Relaxed structures: F-43m GaAs(110) on P-4m2 Ga2AsP(100) [zincblende (110)]

1 cell of GaAs(110) on 1 of Ga2AsP(100), with [1-10] along [010]; the film is strained by −1.6% and −2.1% in the plane and +1.1% along its normal. The learned potential PET-MAD placed the film on the substrate, for up to three pairs of terminations. DFT then relaxed up to 6 Å on each side of the interface, with the rest of the substrate held and the rest of the film rigid, and the same atoms of each slab alone.

The strained slab of F-43m GaAs(110) alone (12 As and 12 Ga atoms), relaxed in r2SCAN+rVV10:
24
Lattice="3.9122 0 0 0 5.5611 0 0 0 35.84" pbc="T T F"
As 3.908 0.177 6.549
Ga 1.951 4.539 7.247
Ga 3.91 1.324 8.737
As 1.954 2.755 8.858
As 3.909 0.004 10.826
Ga 1.953 4.141 10.876
Ga 3.909 1.346 12.871
As 1.953 2.761 12.872
Ga 1.952 4.126 14.891
As 3.909 5.541 14.891
Ga 3.909 1.346 16.91
As 1.953 2.761 16.91
Ga 1.952 4.126 18.93
As 3.909 5.541 18.93
Ga 3.909 1.346 20.949
As 1.953 2.761 20.949
Ga 1.952 4.126 22.969
As 3.909 5.541 22.969
Ga 3.911 1.363 24.965
As 1.954 2.788 25.007
As 0.001 5.537 26.978
Ga 1.957 4.112 27.099
Ga 3.905 1.758 28.596
As 1.95 2.959 29.284

The interface (18 As, 24 Ga and 6 P atoms), relaxed in r2SCAN+rVV10:
48
Lattice="3.9122 0 0 0 5.5611 0 0 0 60.48" pbc="T T F"
P 1.956 2.947 7.174
Ga 3.911 1.808 7.715
Ga 1.962 4.116 9.241
As 0.005 5.553 9.285
P 1.958 2.796 11.242
Ga 0.002 1.444 11.256
As 0 0 13.203
Ga 1.956 4.122 13.203
Ga 0 1.439 15.159
P 1.956 2.781 15.159
As 0 0 17.115
Ga 1.956 4.122 17.115
Ga 0 1.439 19.071
P 1.956 2.781 19.071
As 0 0 21.027
Ga 1.956 4.122 21.027
Ga 0 1.439 22.983
P 1.956 2.781 22.983
As 3.908 0.005 24.946
Ga 1.951 4.131 24.927
Ga 3.903 1.44 26.905
P 1.946 2.776 26.87
Ga 1.946 4.133 28.8
As 3.901 5.555 28.858
As 1.943 2.772 30.834
Ga 3.899 1.354 30.87
Ga 1.942 4.134 32.853
As 3.898 5.546 32.876
Ga 3.896 1.356 34.883
As 1.939 2.768 34.876
Ga 1.936 4.133 36.894
As 3.893 5.548 36.894
Ga 3.893 1.352 38.913
As 1.937 2.767 38.913
Ga 1.936 4.133 40.932
As 3.893 5.548 40.932
Ga 3.893 1.352 42.952
As 1.937 2.767 42.952
Ga 1.936 4.133 44.971
As 3.893 5.548 44.971
Ga 3.893 1.352 46.991
As 1.937 2.767 46.991
As 3.894 0.014 49.029
Ga 1.939 4.15 48.987
As 1.941 2.763 51
Ga 3.898 1.338 51.12
Ga 1.933 4.545 52.618
As 3.89 0.185 53.306
